Relaxed point defects in Nb5Re2Os (I4/mmm)

Each is one defect in a periodic cell, named by the atoms that it adds and removes. Nearby atoms may have rearranged, and its site needn't be the most stable one. Unless it was free, the lattice is the bulk crystal's, which may come from another functional.

One interstitial O atom (Nb30OOs6Re12), relaxed in r2SCAN with the lattice free:
49
Lattice="6.4774 6.4161 0 6.4774 -6.4159 0 -3.2387 -3.208 -9.6266" pbc="T T T"
Nb 4.842 -8.029 -8.056
Nb 4.867 -4.832 -8.053
Nb 4.866 -1.591 -8.055
Nb 4.843 1.605 -8.058
Nb 1.664 -4.829 -8.04
Nb 8.057 -4.837 -8.031
Nb 1.663 -1.594 -8.04
Nb 8.056 -1.592 -8.031
Re 3.262 -6.437 -6.453
Re 0.025 -3.214 -6.462
Os 3.26 -3.21 -6.451
Os 9.703 -3.216 -6.46
Nb 6.488 -0.002 -6.454
Re 6.472 -3.212 -6.444
Nb 0.007 -0.008 -6.45
Re 3.265 0.01 -6.443
Nb 4.867 -4.817 -4.856
Nb -1.613 -1.613 -4.865
Nb 4.877 -1.61 -4.855
Nb 4.874 1.603 -4.865
Nb 1.639 -4.818 -4.85
Nb 1.635 -1.605 -4.839
Nb 8.106 -1.609 -4.848
Nb 1.626 1.595 -4.839
Nb 3.249 -3.21 -3.25
Re 6.501 -3.229 -3.252
Os 6.499 -0.002 -3.254
Re 9.71 -0.004 -3.26
Nb 3.245 3.2 -3.255
Re 6.504 3.218 -3.262
Os 6.464 -6.424 -3.244
Re 3.264 -0.006 -3.243
Nb 4.817 -4.8 -1.673
Nb 4.903 -1.621 -1.664
Nb 8.105 -1.624 -1.651
Nb 11.295 -1.629 -1.674
Nb 4.902 1.614 -1.665
Nb 8.105 1.617 -1.65
Nb 8.081 -4.821 -1.649
Nb 1.604 -1.603 -1.647
Os 3.249 -3.196 -0.039
Re 6.476 -3.226 -0.039
O 1.647 -0.005 -0.039
Re 3.591 -0.005 -0.039
Nb 6.562 -0.004 -0.039
Re 9.664 -0.006 -0.039
Nb 12.621 -0.003 -0.039
Os 3.25 3.185 -0.039
Re 6.474 3.218 -0.039
